Relaxed structures: amorphous Si94La6 oxynitride with 35% N

A learned potential made each cell by melting and quenching, and DFT then relaxed it at 0 K.

A cell of the glass, with its volume free (La2N22O40Si35), relaxed in r2SCAN+rVV10:
99
Lattice="11.0878 0 0 0 11.0878 0 0 0 11.0878" pbc="T T T"
Si 7.163 5.518 0
Si 1.637 6.855 0.005
O 2.06 10.295 0.307
N 2.875 5.755 0.37
O 5.037 0.68 0.705
Si 10.801 0.215 0.864
Si 10.145 5.019 0.904
O 1.267 7.884 1.219
N 10.458 1.709 1.409
O 6.728 5.197 1.551
Si 1.735 9.385 1.607
Si 2.989 5.386 2.014
N 0.402 10.307 2.13
Si 5.169 1.278 2.188
O 6.153 2.645 2.286
O 3.214 9.218 2.285
N 4.193 4.234 2.364
N 10.179 4.283 2.375
Si 5.859 4.231 2.535
O 8.738 10.323 2.529
O 3.614 1.697 2.563
Si 9.936 2.555 2.699
N 1.84 4.317 2.848
O 3.201 6.704 2.962
O 5.638 7.774 3.064
N 5.996 0.167 3.156
Si 7.651 0.294 3.237
Si 3.119 3.138 3.18
Si 3.954 8.096 3.212
Si 10.236 9.976 3.188
N 8.668 1.729 3.594
O 10.372 8.447 3.613
Si 0.381 4.658 3.71
Si 6.634 6.763 3.945
O 8.215 7.043 3.851
N 6.134 5.077 4.041
O 10.974 2.968 4.143
O 10.682 6.032 4.166
Si 9.712 7.284 4.507
O 10.412 10.924 4.506
O 3.865 8.744 4.672
O 3.137 2.608 4.767
Si 9.178 0.768 4.946
O 7.851 10.871 4.901
La 5.643 9.796 5.262
O 3.655 5.376 5.37
N 1.163 4.572 5.533
Si 5.236 5.498 5.46
N 6.085 7.049 5.575
Si 0.182 3.239 5.78
N 9.664 7.949 6.115
O 1.033 9.895 6.1
Si 2.633 2.118 6.229
O 9.472 1.421 6.326
O 9.887 3.786 6.291
O 1.012 1.988 6.376
Si 2.515 4.914 6.433
O 3.108 0.578 6.607
Si 10.957 8.913 6.777
Si 6.782 6.38 7.04
O 5.644 5.143 7.055
N 8.325 5.691 7.065
O 3.032 3.458 7.171
Si 2.181 10.364 7.155
O 0.855 7.697 7.264
N 3.224 8.943 7.481
Si 9.131 4.322 7.593
Si 8.958 7.269 7.617
O 2.669 5.985 7.74
O 5.701 10.151 7.708
O 10.18 9.866 7.843
Si 8.998 1.556 7.865
O 7.944 0.355 7.991
N 7.279 7.723 7.961
O 8.306 3.002 8.106
Si 2.23 7.584 8.067
Si 4.506 9.327 8.536
O 10.329 1.292 8.701
O 10.257 4.691 8.703
N 1.435 10.626 8.685
Si 6.744 10.863 8.829
N 9.776 7.358 9.028
Si 10.828 10.831 9.038
O 5.111 7.983 9.221
O 5.943 1.004 9.45
Si 6.745 8.075 9.536
La 4.011 4.342 9.669
N 3.917 10.393 9.685
Si 10.018 5.94 9.768
N 2.08 7.959 9.751
O 7.081 9.651 9.85
Si 2.298 9.777 9.905
O 3.672 2.166 10.034
O 6.155 4.765 10.094
Si 4.524 0.829 10.276
N 10.472 10.498 10.595
O 7.044 7.137 10.802
N 8.849 5.207 10.953
N 0.164 5.868 11.012

A cell of the glass, with its volume free (La2N22O42Si36), relaxed in r2SCAN+rVV10:
102
Lattice="10.9615 0 0 0 10.9615 0 0 0 10.9615" pbc="T T T"
O 10.603 8.596 0.284
Si 6.177 8.351 0.382
Si 1.22 9.073 0.491
O 7.781 8.129 0.829
N 6.543 10.924 0.995
O 3.883 0.665 1.137
O 0.943 10.562 1.127
Si 7.844 0.951 1.26
O 8.896 4.113 1.303
O 9.326 0.248 1.354
N 3.943 6.078 1.374
O 2.248 8.31 1.495
N 4.934 8.894 1.508
O 6.334 4.35 1.763
Si 5.135 10.616 1.819
Si 10.785 0.35 2.045
Si 3.694 7.688 2.008
O 4.04 3.27 2.112
Si 4.795 4.765 2.176
O 0.196 1.917 2.361
Si 7.732 3.73 2.377
Si 3.804 1.698 2.508
N 7.526 2.006 2.592
N 5.021 0.649 3.239
N 0.994 6.299 3.176
O 2.467 1.72 3.44
O 10.731 10.569 3.514
O 3.834 7.629 3.629
Si 0.977 2.318 3.759
N 5.095 5.291 3.829
Si 6.39 1.471 3.852
N 7.861 4.372 3.936
Si 0.472 7.513 4.124
O 9.924 8.125 4.105
O 5.65 2.782 4.464
Si 1.413 5.394 4.494
N 0.923 3.804 4.636
Si 6.219 4.281 4.594
Si 4.161 6.431 4.69
O 1.538 8.595 4.687
Si 10.556 0.082 5.054
O 7.105 0.714 5.071
N 0.004 1.68 5.052
O 2.861 5.61 5.178
N 7.478 8.841 5.28
Si 8.888 7.96 5.357
Si 8.353 4.733 5.546
O 0.51 6.404 5.673
N 8.812 6.329 5.816
O 9.2 10.679 5.827
O 3.155 10.308 5.878
Si 0.043 3.097 5.993
Si 1.861 9.391 6.041
O 6.796 4.539 6.086
N 4.916 7.095 6.07
O 5.54 9.884 6.143
Si 7.544 10.475 6.067
Si 6.1 8.327 6.154
O 0.578 10.364 6.185
N 9.534 3.892 6.462
O 9.925 8.209 6.742
Si 10.232 6.58 6.751
O 2.356 1.711 6.883
Si 4.33 10.663 6.937
N 4.912 1.196 7.41
O 1.951 8.504 7.406
Si 3.718 2.338 7.539
O 3.863 3.973 7.644
N 0.573 3.214 7.672
Si 5.186 6.79 7.832
N 6.481 7.898 7.752
N 7.564 10.373 7.786
Si 10.2 4.167 8.105
O 10.474 5.811 8.129
O 5.98 5.446 8.172
Si 1.518 1.935 8.34
La 10.061 10.385 8.264
O 9.126 1.509 8.371
O 3.928 9.875 8.373
Si 2.946 8.55 8.734
Si 7.24 9.025 8.701
O 0.816 0.664 8.945
O 6.877 3.015 8.946
N 3.895 7.147 8.934
N 2.965 2.359 9.242
Si 3.406 4.015 9.319
Si 8.411 2.458 9.382
Si 6.295 4.498 9.412
O 8.696 8.524 9.439
N 9.458 3.82 9.598
La 5.461 0.821 9.822
O 2.595 5.238 10.009
O 1.964 8.965 9.99
O 6.255 9.343 9.985
N 4.827 4.402 10.219
O 7.4 5.179 10.35
Si 4.141 6.041 10.531
O 5.606 6.972 10.742
O 7.912 1.774 10.784
Si 8.898 4.887 10.83
O 9.593 6.335 10.914
Si 9.155 7.89 10.916

A cell of the glass, with its volume free (La3N23O42Si36), relaxed in r2SCAN+rVV10:
104
Lattice="11.1333 0 0 0 11.1333 0 0 0 11.1333" pbc="T T T"
N 1.213 2.048 0.045
Si 9.134 3.764 0.126
Si 4.81 7.005 0.203
O 11.026 9.256 0.335
Si 4.544 4.079 0.553
Si 7.007 2.056 0.82
O 10.41 4.209 0.985
N 5.4 2.65 1.115
O 7.925 3.356 1.108
O 3.046 3.775 1.146
N 5.122 5.567 1.205
O 5.156 11.064 1.271
Si 2.013 2.536 1.408
N 4.99 8.063 1.552
O 7.604 0.897 1.797
Si 10.958 9.464 1.949
Si 4.681 1.368 1.98
N 2.986 1.231 2.116
Si 5.269 9.658 2.091
O 9.56 10.29 2.119
N 1.25 10.31 2.199
Si 11.007 4.192 2.466
Si 4.98 6.626 2.525
O 0.945 2.972 2.616
N 6.889 9.52 2.651
O 0.549 5.615 2.761
Si 8.16 10.821 2.773
O 10.836 8.108 2.897
Si 2.513 10.896 3.054
O 4.006 10.023 3.2
O 3.579 6.496 3.26
O 5.411 1.505 3.482
O 9.827 3.893 3.575
N 6.319 6.758 3.739
Si 0.159 6.834 3.766
Si 6.983 8.38 3.95
O 5.552 4.186 4.217
N 8.523 0.065 4.395
O 2.227 0.036 4.624
Si 6.603 5.336 4.588
O 8.468 8.416 4.608
Si 5.411 2.579 4.727
Si 2.876 6.297 4.686
O 1.481 7.127 4.664
O 10.165 6.16 4.779
O 2.771 4.701 4.891
La 0.106 1.229 4.967
Si 9.537 4.684 4.989
O 6.385 9.408 5.164
Si 8.07 9.909 5.328
N 7.878 4.791 5.522
O 4.181 2.156 5.608
O 6.743 2.391 5.678
O 3.93 6.924 5.731
La 4.341 10.904 5.699
O 1.578 2.539 5.893
O 10.071 3.533 6.035
Si 2.352 3.882 6.236
Si 7.227 3.537 6.731
O 10.827 0.11 6.885
O 1.301 4.957 6.918
O 8.331 9.831 6.884
Si 4.256 7.497 7.204
N 4.324 9.175 7.272
O 3.486 4.019 7.416
O 6.057 4.458 7.39
O 5.786 6.986 7.559
Si 9.886 3.546 7.696
N 8.315 2.875 7.906
N 10.167 5.159 8.174
Si 4.794 3.894 8.324
O 5.492 0.071 8.414
O 5.322 2.406 8.38
Si 0.676 4.669 8.375
N 3.195 6.894 8.392
Si 10.438 10.878 8.36
N 0.2 2.968 8.478
Si 8.279 9.694 8.482
O 8.156 6.802 8.622
O 8.741 0.3 8.719
Si 5.094 9.658 8.719
Si 6.692 7.367 8.852
N 9.92 9.346 8.922
N 6.794 9.083 8.987
Si 8.276 1.811 9.316
Si 9.385 6.043 9.405
O 0.225 0.472 9.47
Si 5.329 1.272 9.513
O 1.629 4.989 9.614
Si 3.096 5.67 9.643
Si 2.904 8.099 9.635
O 1.384 8.754 9.564
N 4.358 4.474 9.902
Si 0.107 2.086 9.959
N 4.013 9.326 9.973
Si 10.908 8.423 10.062
O 5.958 6.919 10.208
O 3.983 1.158 10.322
N 6.89 1.579 10.277
O 8.57 4.937 10.33
N 10.445 6.903 10.276
N 9.539 2.337 10.356
N 3.17 6.878 10.867
La 2.212 10.904 10.946

A cell of the glass, with its volume free (La2N22O42Si36), relaxed in r2SCAN+rVV10:
102
Lattice="11.25 0 0 0 11.25 0 0 0 11.25" pbc="T T T"
O 7.808 2.268 0.176
O 5.216 6.199 0.219
N 9.301 6.651 0.334
O 5.207 9.701 0.533
N 0.27 10.708 0.478
Si 6.798 9.323 0.557
Si 1.884 10.082 0.758
N 7.634 10.764 0.843
O 2.845 6.756 0.934
Si 10.859 9.116 0.896
O 5.1 1.194 1.133
N 7.286 4.839 1.22
N 4.79 3.714 1.294
Si 7.919 3.275 1.434
Si 5.655 5.189 1.434
N 2.975 11.109 1.408
Si 8.831 5.575 1.488
N 1.109 8.608 1.471
Si 4.609 10.843 1.61
O 7.14 8.295 1.789
N 9.443 3.916 1.913
O 9.687 9.021 1.973
Si 5.365 2.42 2.208
Si 2.054 7.413 2.197
O 6.997 2.45 2.55
Si 8.482 8.178 2.706
O 5.343 5.942 2.863
O 1.436 6.097 2.925
N 8.859 6.511 2.995
O 5.454 10.714 2.973
O 0.577 3.637 3.228
La 7.651 11.193 3.235
O 2.913 8.25 3.325
Si 10.215 3.369 3.356
O 4.75 2.2 3.695
Si 1.588 4.74 3.819
N 9.762 1.858 3.893
O 3.049 4.068 3.92
N 8.243 8.97 4.133
Si 9.118 5.949 4.528
Si 5.275 6.088 4.475
O 9.805 4.538 4.558
Si 4.277 3.365 4.719
Si 3.07 7.999 4.932
O 3.791 6.554 4.995
O 6.273 7.219 5.015
N 5.505 4.55 5.174
O 1.179 5.156 5.315
Si 7.56 8.145 5.386
O 8.421 0.233 5.523
Si 9.378 1.602 5.474
N 1.522 7.881 5.765
O 3.997 9.061 5.754
N 8.691 6.814 5.903
O 8.426 2.788 6.071
N 4.151 2.886 6.364
Si 1.153 6.298 6.423
O 0.98 10.753 6.352
O 3.7 0.191 6.529
O 7.139 9.238 6.499
O 10.46 1.368 6.746
Si 5.298 4.091 6.835
Si 1.152 9.216 6.829
Si 7.723 10.731 6.848
O 6.453 0.526 7.119
O 10.959 6.203 7.116
Si 3.869 9.948 7.127
Si 3.412 1.629 7.252
Si 0.675 0.776 7.409
Si 9.372 6.274 7.439
Si 8.154 3.357 7.547
O 2.185 5.892 7.605
O 11.033 8.903 7.621
N 1.866 1.86 7.706
O 6.548 3.537 7.7
O 8.795 4.817 7.773
O 4.691 5.287 7.777
N 2.507 9.246 7.918
N 8.705 10.712 8.119
O 4.969 10.109 8.345
Si 5.669 0.347 8.52
Si 9.499 0.831 8.503
O 8.815 2.326 8.603
Si 3.356 5.587 8.625
O 4.436 1.479 8.656
N 9.319 7.268 8.819
N 11.151 0.351 8.901
Si 10.75 8.173 9.022
Si 2.396 8.447 9.398
O 3.524 7.157 9.544
O 0.976 7.63 9.478
O 6.541 0.62 9.841
N 3.242 4.757 10.093
O 9.282 0.582 10.347
Si 10.633 10.849 10.316
Si 8.756 7.669 10.42
O 7.341 8.473 10.49
N 10.153 9.045 10.453
O 2.536 9.466 10.601
La 3.576 2.418 10.876
Si 7.725 0.706 10.971
Si 3.688 6.137 10.991

A cell of the glass, with its volume free (La2N22O40Si35), relaxed in r2SCAN+rVV10:
99
Lattice="10.9742 0 0 0 10.9742 0 0 0 10.9742" pbc="T T T"
Si 3.789 2.146 0.104
N 0.549 4.546 0.149
Si 6.828 5.159 0.147
O 6.572 10.567 0.05
Si 0.633 2.829 0.329
Si 8.868 7.699 0.257
Si 4.761 7.025 0.691
O 5.97 8.128 0.738
N 4.092 0.563 0.794
N 10.386 7.123 0.757
O 4.289 3.456 0.905
Si 0.705 8.22 1.13
Si 10.639 5.488 1.254
Si 6.691 9.452 1.261
O 9.183 4.878 1.528
N 8.326 8.867 1.464
N 6.753 4.433 1.679
O 0.16 2.3 1.813
O 1.797 7.322 1.951
Si 5.422 3.463 2.078
O 9.242 0.275 2.222
N 4.389 6.452 2.18
N 0.132 9.34 2.244
Si 4.833 0.58 2.3
Si 8.189 4.154 2.544
Si 9.448 9.675 2.529
N 5.85 1.93 2.643
O 8.629 2.634 2.649
N 5.808 10.112 2.58
Si 9.908 1.679 2.685
O 0.231 5.481 2.79
Si 3.936 5.362 3.238
Si 1.362 6.504 3.321
N 4.643 3.9 3.539
N 3.787 0.937 3.651
Si 0.403 9.107 3.944
O 8.119 4.628 4.094
N 2.513 5.532 4.086
O 10.412 1.509 4.209
Si 5.009 2.176 4.187
N 9.666 9.277 4.267
Si 5.737 9.946 4.266
O 0.829 7.604 4.379
O 1.616 10.091 4.366
O 4.23 9.521 4.746
Si 3.084 10.717 4.674
O 5.951 0.572 4.924
O 8.025 7.074 4.915
N 7.107 9.501 5.136
O 1.937 2.929 5.199
Si 7.933 5.543 5.384
Si 8.522 8.572 5.41
Si 2.199 4.548 5.473
O 5.51 2.797 5.619
Si 10.066 1.633 5.776
Si 7.165 0.057 5.938
O 2.926 0.51 6.08
O 0.782 5.13 6.072
O 6.479 5.253 6.149
N 8.588 0.94 6.245
O 10.016 3.16 6.285
Si 2.001 1.811 6.411
O 0.457 1.078 6.55
Si 5.208 4.164 6.467
N 3.559 4.631 6.471
O 9.046 5.419 6.599
Si 10.459 4.577 6.893
N 8.774 8.485 7.085
O 6.771 10.905 7.521
N 2.404 2.377 7.905
Si 8.144 0.777 7.988
Si 3.314 3.836 8.106
N 5.15 3.763 8.109
La 7.236 6.902 8.309
O 5.308 7.84 8.443
O 0.166 9.085 8.391
Si 9.484 9.277 8.391
O 10.811 4.576 8.458
O 2.644 8.526 8.49
O 7.512 2.142 8.568
N 9.356 10.913 8.745
La 0.828 0.649 9.04
Si 6.188 2.912 9.127
Si 1.246 8.201 9.227
Si 4.096 8.513 9.248
N 2.645 4.757 9.275
O 0.777 6.705 9.377
Si 1.069 5.089 9.503
O 4.434 10.096 9.477
O 8.878 8.346 9.699
N 5.108 1.824 9.927
O 7.053 4.061 9.97
O 10.714 2.078 10.213
Si 5.163 0.181 10.443
O 5.442 5.868 10.714
O 3.714 7.775 10.665
O 1.203 8.935 10.72
O 7.915 6.394 10.84
O 2.16 2.21 10.951

A cell of the glass, with its volume free (La2N22O40Si35), relaxed in r2SCAN+rVV10:
99
Lattice="10.7739 0 0 0 10.7739 0 0 0 10.7739" pbc="T T T"
N 0.929 5.909 0.466
N 3.081 8.034 0.545
O 4.664 10.162 0.675
O 0.426 8.567 0.926
N 2.709 3.448 1.043
Si 1.06 4.131 0.974
N 8.459 8.94 1.112
O 6.607 0.968 1.181
Si 1.536 7.373 1.155
O 5.792 7.919 1.172
O 8.055 6.483 1.41
Si 4.382 8.72 1.395
O 7.023 3.484 1.451
Si 7.293 7.936 1.803
Si 9.984 9.222 1.829
N 10.716 3.663 2.128
O 10.132 10.769 2.122
Si 6.44 2.179 2.245
Si 3.277 2.476 2.451
N 2.677 0.891 2.612
O 4.916 2.476 2.613
O 1.561 7.095 2.813
O 3.919 9.06 2.879
La 8.849 4.693 3.044
La 0.411 1.621 3.213
O 9.997 8.227 3.193
O 6.634 5.437 3.272
O 6.999 8.131 3.354
Si 2.875 10.208 3.413
O 7.506 2.045 3.489
O 2.577 3.256 3.742
O 1.391 9.503 3.708
Si 0.719 8.024 3.888
Si 6.71 6.737 4.152
O 8.263 6.557 4.807
O 3.084 5.523 4.898
O 3.355 10.232 4.934
Si 8.08 1.924 5.022
Si 2.176 4.113 5.113
O 5.439 7.042 5.108
O 9.726 1.741 5.182
O 8.483 9.24 5.204
N 0.518 3.895 5.37
Si 9.161 7.779 5.436
O 4.612 1.631 5.469
N 0.103 7.515 5.46
N 5.535 4.446 5.582
N 8.228 3.493 5.708
Si 4.512 5.817 5.655
O 7.362 0.724 5.803
Si 3.94 0.293 6.114
Si 4.664 3.077 6.198
Si 10.006 3.206 6.166
O 3.092 3.489 6.374
Si 8.085 10.188 6.46
Si 6.91 4.168 6.64
O 4.963 10.124 6.873
O 8.781 7.621 7.014
O 2.751 0.634 7.135
O 1.792 6.177 7.095
O 9.474 10.639 7.124
Si 0.572 7.272 7.212
O 4.332 6.123 7.255
N 5.869 2.937 7.408
O 7.179 9.578 7.647
O 0.6 8.86 7.739
N 7.854 5.068 7.784
N 9.999 3.106 7.931
Si 3.017 6.055 8.18
Si 8.712 6.545 8.2
Si 5.712 9.918 8.284
Si 10.482 10.146 8.28
N 10.434 6.356 8.432
Si 2.292 0.675 8.685
N 0.576 0.759 8.74
Si 8.64 3.845 8.846
Si 5.918 2.269 8.931
O 2.663 7.466 8.877
Si 0.623 2.505 8.968
O 4.881 8.745 9.086
N 5.512 0.651 9.172
N 2.425 2.295 9.174
O 3.12 4.882 9.295
O 9.587 9.647 9.531
O 2.716 10.108 9.473
N 7.416 2.89 9.58
N 8.021 7.381 9.565
Si 3.358 8.642 9.697
Si 10.741 5.411 9.878
Si 3.288 3.436 10.131
N 0.549 3.78 10.089
N 9.055 4.969 10.135
O 6.959 9.81 10.116
N 4.976 3.061 10.197
Si 8.321 8.945 10.186
O 6.4 5.371 10.522
Si 7.852 6.072 10.616
Si 6.423 3.775 10.72
Si 5.926 0.101 10.77
